Relaxed point defects in BaCuScS3 (Cmcm)

Each is one defect in a periodic cell, named by the atoms that it adds and removes. Nearby atoms may have rearranged, and its site needn't be the most stable one. Unless it was free, the lattice is the bulk crystal's, which may come from another functional.

Cu in place of one Sc atom (Ba10Cu11S30Sc9, charge -1, atomic moments summing to 0.9 μB), loosely relaxed in r2SCAN:
60
Lattice="0 0 9.8059 -9.7334 -6.7235 0 9.7334 -6.7235 0" pbc="T T T"
Sc -5.876 -6.725 0.016
Sc -1.948 -6.725 0.003
Sc 1.953 -6.725 0.001
S -3.825 -8.43 0.549
S 0.024 -8.427 0.543
S 3.878 -8.425 0.534
S -2.106 -1.82 0.541
S 2.142 -1.797 0.581
Ba -1.905 -10.196 2.44
Ba 1.951 -10.225 2.413
Cu -7.783 -7.195 2.441
Cu 7.849 -7.153 2.361
S 5.851 -5.907 2.441
Ba 0.052 -3.354 2.356
S 0.028 -12.655 2.459
Cu -3.831 -7.15 2.451
Cu 0.029 -7.178 2.459
Cu 3.894 -7.192 2.455
S -5.818 -5.912 2.484
S -1.898 -5.86 2.461
S 1.964 -5.873 2.455
Ba -3.902 -3.47 2.486
Ba 3.93 -3.427 2.47
S -1.94 -1.683 4.343
S -3.858 -8.419 4.373
S 0.027 -8.435 4.376
S 3.895 -8.434 4.375
S 1.956 -1.702 4.418
Sc 0.023 -13.418 4.888
Sc -5.834 -6.726 4.916
Sc -1.905 -6.728 4.904
Sc 1.948 -6.724 4.904
Sc 5.834 -6.718 4.893
S -1.956 -11.707 5.406
S -3.855 -5.025 5.441
S 0.024 -5.003 5.435
S 3.893 -5.013 5.432
S 1.975 -11.747 5.46
Ba -3.92 -9.973 7.327
S 5.83 -7.554 7.329
Cu 0.019 -6.262 7.349
Cu 7.704 -6.224 7.282
Ba -1.925 -3.264 7.343
Ba 3.931 -10.022 7.362
S -1.899 -7.59 7.353
S 1.951 -7.572 7.352
S -5.822 -7.536 7.356
Cu -7.78 -6.256 7.444
Cu -3.833 -6.298 7.357
Cu 3.882 -6.261 7.352
Ba 1.962 -3.215 7.428
S -0.008 -0.738 7.444
Ba 0.053 -10.102 7.479
S -2.093 -11.658 9.25
S 2.162 -11.638 9.274
S -3.828 -5.033 9.269
S 0.015 -5.015 9.269
S 3.876 -5.022 9.269
Cu 8.835 -6.857 9.512
Sc 5.784 -6.721 9.798

Sc in place of one S atom (Ba10Cu10S29Sc11, charge +1, atomic moments summing to 1.3 μB), loosely relaxed in r2SCAN:
60
Lattice="0 0 9.8059 -9.7334 -6.7235 0 9.7334 -6.7235 0" pbc="T T T"
Sc -5.816 -6.793 0.034
Sc -1.988 -6.768 0.031
Sc 1.992 -6.765 0.03
Sc 5.824 -6.792 0.037
S -0.002 -8.628 0.62
S -3.902 -8.47 0.582
S 3.908 -8.467 0.583
S -1.982 -1.785 0.57
S 1.982 -1.779 0.57
Sc -0.009 -11.271 0.844
Cu -8.459 -6.997 2.337
Cu 8.459 -6.995 2.337
S -5.959 -5.902 2.432
S 5.958 -5.898 2.437
Cu -4.004 -7.164 2.476
Cu -0.002 -7.208 2.463
Cu 4.007 -7.163 2.479
S -1.965 -5.96 2.476
S 1.966 -5.965 2.477
Ba -3.884 -3.476 2.468
Ba 0.009 -3.5 2.491
Ba 3.881 -3.474 2.47
Ba -2.093 -10.033 2.825
Ba 2.101 -10.029 2.81
S -1.914 -1.607 4.237
S 1.918 -1.607 4.239
S -3.957 -8.359 4.456
S 0.001 -8.36 4.457
S 3.958 -8.361 4.461
Sc 0.002 -13.439 4.838
Sc -5.887 -6.698 4.886
Sc 5.888 -6.701 4.885
Sc -1.97 -6.667 4.963
Sc 1.972 -6.667 4.965
S -1.931 -11.726 5.454
S 1.934 -11.722 5.453
S -3.919 -4.988 5.459
S 0.001 -5.01 5.488
S 3.922 -4.988 5.458
Ba 0.008 -9.953 7.215
S 0.002 -0.928 7.167
Cu -7.822 -6.341 7.302
Cu 7.828 -6.346 7.298
Ba -3.918 -10.003 7.417
Ba 3.911 -10.001 7.423
S -5.867 -7.563 7.359
S -1.972 -7.559 7.386
S 1.972 -7.561 7.388
S 5.869 -7.561 7.357
Cu -3.934 -6.28 7.361
Cu 0 -6.321 7.4
Cu 3.932 -6.281 7.36
Ba -1.951 -3.336 7.376
Ba 1.959 -3.336 7.381
S -1.922 -11.818 9.228
S 1.917 -11.818 9.235
S -3.895 -5.065 9.311
S 0 -5.111 9.339
S 3.896 -5.066 9.31
Sc -0.001 -0.433 9.591

Sc in place of one S atom (Ba10Cu10S29Sc11, charge +3), loosely relaxed in r2SCAN:
60
Lattice="0 0 9.8059 -9.7334 -6.7235 0 9.7334 -6.7235 0" pbc="T T T"
S -3.963 -8.438 0.495
S -0.112 -8.42 0.496
S 3.808 -8.432 0.488
S 1.915 -1.722 0.537
S -2.003 -1.676 0.564
Sc -8.166 -6.81 2.241
Ba 3.882 -3.841 2.243
Ba -1.947 -10.285 2.433
Cu -3.551 -7.34 2.38
Cu -0.154 -7.204 2.443
Cu 3.899 -7.222 2.444
Cu 8.503 -7.05 2.418
S 1.863 -6.019 2.426
S 5.9 -6.048 2.413
S -1.982 -5.813 2.44
Ba -0.044 -3.508 2.438
Ba 1.864 -9.852 2.469
S -5.963 -5.701 2.454
Ba -3.891 -3.306 2.455
Cu -5.771 -7.825 3.172
S 1.955 -1.556 4.209
S -1.952 -1.619 4.299
S -3.96 -8.422 4.353
S -0.12 -8.407 4.389
S 3.821 -8.419 4.404
Sc -1.982 -6.674 4.887
Sc 1.866 -6.696 4.906
Sc 5.738 -6.715 4.878
Sc 9.506 -6.666 5.005
Sc -5.95 -6.345 5.192
S -2.047 -11.697 5.414
S -0.054 -4.974 5.406
S 3.818 -4.993 5.375
S 1.741 -11.65 5.486
S -3.954 -4.906 5.466
Ba -3.99 -9.965 7.303
S 5.76 -7.557 7.315
S -2.052 -7.468 7.332
S 1.849 -7.518 7.33
Cu 3.824 -6.274 7.278
Cu -0.082 -6.205 7.341
Cu 7.669 -6.248 7.307
Ba 1.879 -3.314 7.327
S -0.089 -0.843 7.296
Ba -0.141 -9.901 7.415
S -5.955 -7.464 7.387
Cu -3.981 -6.18 7.37
Ba -2.007 -3.259 7.36
Ba 3.785 -9.901 7.466
Cu -7.939 -6.205 7.456
S -2.097 -11.718 9.226
S 3.816 -5.04 9.211
S -3.964 -4.967 9.314
S -0.055 -4.985 9.269
S 1.745 -11.857 9.536
Sc 9.413 -6.734 9.596
Sc 5.728 -6.751 9.761
Sc -5.757 -6.679 9.765
Sc -1.972 -6.68 9.782
Sc 1.848 -6.713 9.753

Sc in place of one S atom (Ba10Cu10S29Sc11, charge +5), loosely relaxed in r2SCAN:
60
Lattice="0 0 9.8059 -9.7334 -6.7235 0 9.7334 -6.7235 0" pbc="T T T"
Sc -5.748 -6.804 0.03
Sc 5.747 -6.806 0.028
Sc -0.005 -10.774 0.5
S -1.977 -1.713 0.529
S 1.979 -1.712 0.532
S -3.801 -8.425 0.552
S 3.808 -8.421 0.552
S 0 -12.458 2.27
Cu -7.806 -7.117 2.412
Cu 7.807 -7.116 2.406
S -1.971 -5.951 2.421
S 1.973 -5.955 2.42
S -5.835 -5.903 2.422
S 5.836 -5.902 2.422
Cu -3.946 -7.195 2.474
Cu 3.949 -7.194 2.478
Ba 0.008 -3.464 2.484
Ba -3.863 -3.444 2.477
Ba 3.854 -3.443 2.475
Cu 0.002 -6.908 2.648
Ba -2.211 -10.126 2.886
Ba 2.217 -10.12 2.874
S -0.001 -8.428 4.242
S -1.909 -1.645 4.323
S 1.911 -1.645 4.325
S -3.968 -8.358 4.463
S 3.967 -8.364 4.466
Sc -5.859 -6.705 4.905
Sc 5.859 -6.706 4.904
Sc 0.002 -0.029 4.876
Sc -2.01 -6.646 4.964
Sc 2.013 -6.644 4.961
S -1.95 -11.765 5.439
S 1.953 -11.762 5.436
S -3.904 -4.993 5.427
S 0.002 -5.04 5.414
S 3.907 -4.99 5.425
Ba 0.003 -9.906 6.872
Ba -3.914 -9.923 7.343
Ba 3.911 -9.926 7.341
Cu -3.897 -6.232 7.35
Cu 3.896 -6.232 7.348
Ba -1.943 -3.268 7.282
Ba 1.946 -3.266 7.28
S 0.003 -0.82 7.293
S -5.867 -7.488 7.384
S -1.943 -7.522 7.42
S 1.944 -7.525 7.42
S 5.866 -7.49 7.38
Cu -7.822 -6.276 7.352
Cu 0.001 -6.253 7.361
Cu 7.823 -6.285 7.35
S -1.85 -11.669 9.198
S 1.852 -11.658 9.205
S 0.001 -5.079 9.33
S -3.979 -4.938 9.261
S 3.981 -4.939 9.259
Sc -2.151 -6.48 9.746
Sc 2.152 -6.477 9.741
Sc 0.002 -0.344 9.724

Sc in place of one S atom (Ba10Cu10S29Sc11, charge +2, atomic moments summing to 0.7 μB), loosely relaxed in r2SCAN:
60
Lattice="0 0 9.8059 -9.7334 -6.7235 0 9.7334 -6.7235 0" pbc="T T T"
S -3.936 -8.45 0.497
S -0.102 -8.418 0.509
S 3.802 -8.422 0.504
S -2.041 -1.722 0.533
S 1.943 -1.74 0.528
Sc -8.222 -6.722 2.201
Ba 3.879 -3.797 2.247
Ba -1.929 -10.312 2.427
Cu -3.555 -7.337 2.382
Cu -0.156 -7.197 2.449
Cu 3.896 -7.201 2.45
Cu 8.404 -7.04 2.408
S 1.855 -6.001 2.427
S 5.899 -6.035 2.407
S -1.981 -5.805 2.443
Ba -0.013 -3.455 2.435
Ba 1.878 -9.886 2.493
S -5.952 -5.674 2.466
Ba -3.923 -3.32 2.461
Cu -5.793 -7.792 3.158
S 1.947 -1.518 4.213
S -3.964 -8.425 4.342
S -1.967 -1.633 4.305
S -0.124 -8.401 4.396
S 3.824 -8.402 4.405
Sc -1.999 -6.675 4.889
Sc 1.865 -6.688 4.908
Sc 5.768 -6.713 4.875
Sc 9.537 -6.657 4.952
Sc -5.973 -6.338 5.191
S -2.04 -11.686 5.408
S -0.056 -4.979 5.414
S 3.821 -4.995 5.377
S 1.767 -11.618 5.523
S -3.954 -4.912 5.466
Ba -3.99 -9.975 7.299
S 5.769 -7.557 7.308
S -2.05 -7.488 7.33
S 1.852 -7.531 7.331
Cu 3.823 -6.285 7.274
Cu 7.693 -6.26 7.293
Cu -0.083 -6.231 7.342
Ba 1.89 -3.288 7.326
S -0.072 -0.848 7.273
Ba -0.131 -9.935 7.432
S -5.947 -7.468 7.389
Cu -3.978 -6.19 7.366
Ba -2.017 -3.26 7.357
Ba 3.793 -9.936 7.489
Cu -7.928 -6.202 7.463
S -2.088 -11.735 9.228
S 3.819 -5.046 9.202
S -3.956 -4.981 9.31
S -0.054 -4.989 9.264
S 1.746 -11.864 9.546
Sc 9.434 -6.797 9.621
Sc 5.752 -6.755 9.755
Sc -5.788 -6.698 9.793
Sc -1.99 -6.684 9.782
Sc 1.847 -6.71 9.755

Sc in place of one S atom (Ba10Cu10S29Sc11, charge +4, atomic moments summing to 0.4 μB), loosely relaxed in r2SCAN:
60
Lattice="0 0 9.8059 -9.7334 -6.7235 0 9.7334 -6.7235 0" pbc="T T T"
S -3.957 -8.438 0.5
S -0.096 -8.419 0.513
S 3.836 -8.428 0.505
S -1.992 -1.724 0.506
S 1.871 -1.728 0.535
Sc -8.111 -6.771 2.195
Ba 3.866 -3.813 2.22
Ba -1.977 -10.191 2.439
Cu -3.647 -7.284 2.386
Cu 3.913 -7.205 2.45
Cu 7.893 -7.241 2.39
S 1.873 -6.014 2.425
S 5.907 -5.996 2.404
S -1.995 -5.832 2.445
Ba -0.021 -3.53 2.446
Ba 1.911 -9.827 2.496
Cu -0.141 -7.185 2.451
S -5.916 -5.74 2.464
Ba -3.92 -3.353 2.464
Cu -5.818 -7.863 3.267
S 1.877 -1.519 4.192
S -1.913 -1.635 4.331
S -3.965 -8.409 4.375
S -0.112 -8.404 4.393
S 3.862 -8.41 4.4
Sc -1.968 -6.676 4.895
Sc 1.884 -6.692 4.905
Sc 5.752 -6.701 4.881
Sc 9.537 -6.65 5.019
Sc -5.918 -6.32 5.2
S -2.008 -11.684 5.387
S -0.046 -4.983 5.411
S 3.838 -4.986 5.361
S 1.759 -11.643 5.488
S -3.94 -4.892 5.465
Ba -3.989 -9.96 7.306
S -2.042 -7.471 7.337
S 1.871 -7.515 7.327
S 5.798 -7.54 7.306
Cu 3.852 -6.269 7.263
Cu -0.065 -6.22 7.346
Cu 7.695 -6.2 7.294
Ba 1.899 -3.333 7.31
S -0.079 -0.84 7.284
Ba -0.11 -9.881 7.415
S -5.952 -7.463 7.387
Cu -3.975 -6.183 7.365
Ba -1.988 -3.289 7.35
Ba 3.807 -9.879 7.453
Cu -7.925 -6.195 7.457
S -2.057 -11.736 9.249
S 3.833 -5.045 9.191
S -3.957 -4.971 9.305
S -0.044 -4.991 9.274
S 1.72 -11.899 9.586
Sc 9.421 -6.773 9.562
Sc 5.73 -6.75 9.742
Sc -5.718 -6.686 9.765
Sc -1.956 -6.687 9.786
Sc 1.862 -6.715 9.752

Sc in place of one Ba atom (Ba9Cu10S30Sc11, charge +1), loosely relaxed in r2SCAN:
60
Lattice="0 0 9.8059 -9.7334 -6.7235 0 9.7334 -6.7235 0" pbc="T T T"
Sc 0.002 -0.093 0.038
S 0.003 -8.398 0.53
S -3.863 -8.408 0.568
S 3.862 -8.407 0.567
S -1.751 -1.984 0.651
S 1.754 -1.981 0.657
Sc 0.006 -3.773 1.404
Cu -3.814 -7.078 2.439
Cu 0.001 -7.116 2.441
Cu 3.817 -7.078 2.44
S -5.864 -5.955 2.444
S 5.866 -5.955 2.443
S -1.801 -5.672 2.382
S 1.802 -5.674 2.381
S 0 -12.668 2.459
Ba -1.94 -10.192 2.487
Ba 1.945 -10.192 2.486
Cu -7.852 -7.281 2.467
Cu 7.851 -7.283 2.463
Ba -3.871 -3.424 2.566
Ba 3.857 -3.422 2.569
S -3.829 -8.35 4.338
S 0 -8.37 4.347
S 3.828 -8.349 4.338
S -1.971 -1.701 4.438
S 1.97 -1.701 4.442
Sc -5.865 -6.728 4.915
Sc -1.916 -6.655 4.898
Sc 1.915 -6.655 4.897
Sc 5.864 -6.728 4.916
Sc 0 -0.072 4.911
S -3.911 -5.004 5.436
S 0.001 -4.993 5.437
S 3.911 -5.003 5.434
S -1.935 -11.76 5.465
S 1.94 -11.756 5.466
Ba -3.862 -10.018 7.34
Ba 3.878 -10.016 7.34
Cu 0.001 -6.329 7.266
Cu 3.893 -6.251 7.349
Ba -1.97 -3.263 7.258
Ba 1.965 -3.266 7.256
Ba -0.009 -10.05 7.387
S -5.819 -7.57 7.389
S 5.818 -7.572 7.391
S -1.944 -7.542 7.354
S 1.944 -7.545 7.353
Cu -7.772 -6.316 7.377
Cu 7.771 -6.317 7.378
Cu -3.894 -6.25 7.353
S 0.001 -0.86 7.383
S -0.002 -5.008 9.165
S -1.949 -11.829 9.327
S 1.949 -11.825 9.324
S -3.902 -5.007 9.277
S 3.9 -5.005 9.269
Sc -1.983 -6.756 9.805
Sc 1.985 -6.754 9.803
Sc -5.76 -6.668 9.796
Sc 5.758 -6.666 9.796

Sc in place of one Cu atom (Ba10Cu9S30Sc11, charge +2), relaxed in r2SCAN:
60
Lattice="0 0 9.8059 -9.7334 -6.7235 0 9.7334 -6.7235 0" pbc="T T T"
S 0.001 -8.453 0.526
S -3.891 -8.437 0.511
S 3.896 -8.435 0.509
S -1.948 -1.715 0.516
S 1.952 -1.715 0.515
S 0.001 -12.657 2.449
Ba -1.97 -10.273 2.447
Ba 1.977 -10.275 2.448
Cu -7.771 -7.197 2.45
Cu -3.922 -7.23 2.449
Sc 0.002 -7.035 2.447
S -5.826 -5.926 2.45
S 5.828 -5.926 2.448
S -2.062 -5.844 2.448
S 2.066 -5.842 2.448
Ba 3.921 -3.39 2.446
Ba 0.003 -3.295 2.448
Cu 3.924 -7.23 2.45
Cu 7.774 -7.198 2.451
Ba -3.924 -3.391 2.451
S 0.004 -8.454 4.368
S -3.892 -8.435 4.388
S 3.894 -8.437 4.387
S -1.949 -1.717 4.382
S 1.951 -1.716 4.382
Sc -9.732 -6.722 4.908
Sc -5.878 -6.739 4.905
Sc 5.881 -6.74 4.905
Sc -2.091 -6.69 5.001
Sc 2.091 -6.692 5.001
S -1.941 -11.742 5.422
S 1.947 -11.741 5.421
S 0.003 -5.086 5.376
S -3.912 -5.005 5.436
S 3.916 -5.008 5.434
Ba 1.936 -3.254 7.349
Ba 0.006 -10.06 7.351
Ba -3.896 -10.007 7.351
Ba 3.893 -10.007 7.351
S -1.947 -7.569 7.351
S 1.949 -7.568 7.352
S -5.843 -7.546 7.353
S 5.845 -7.546 7.351
Cu -7.782 -6.253 7.353
Cu 7.784 -6.253 7.353
Cu -3.891 -6.25 7.353
Cu 0 -6.25 7.353
Cu 3.892 -6.249 7.353
Ba -1.93 -3.253 7.354
S 0.002 -0.812 7.352
S -1.943 -11.739 9.282
S 1.945 -11.741 9.284
S -0.001 -5.087 9.33
S -3.913 -5.005 9.269
S 3.915 -5.005 9.269
Sc -2.09 -6.692 9.701
Sc 2.095 -6.691 9.702
Sc 0.002 -13.444 9.796
Sc -5.878 -6.739 9.799
Sc 5.881 -6.739 9.798
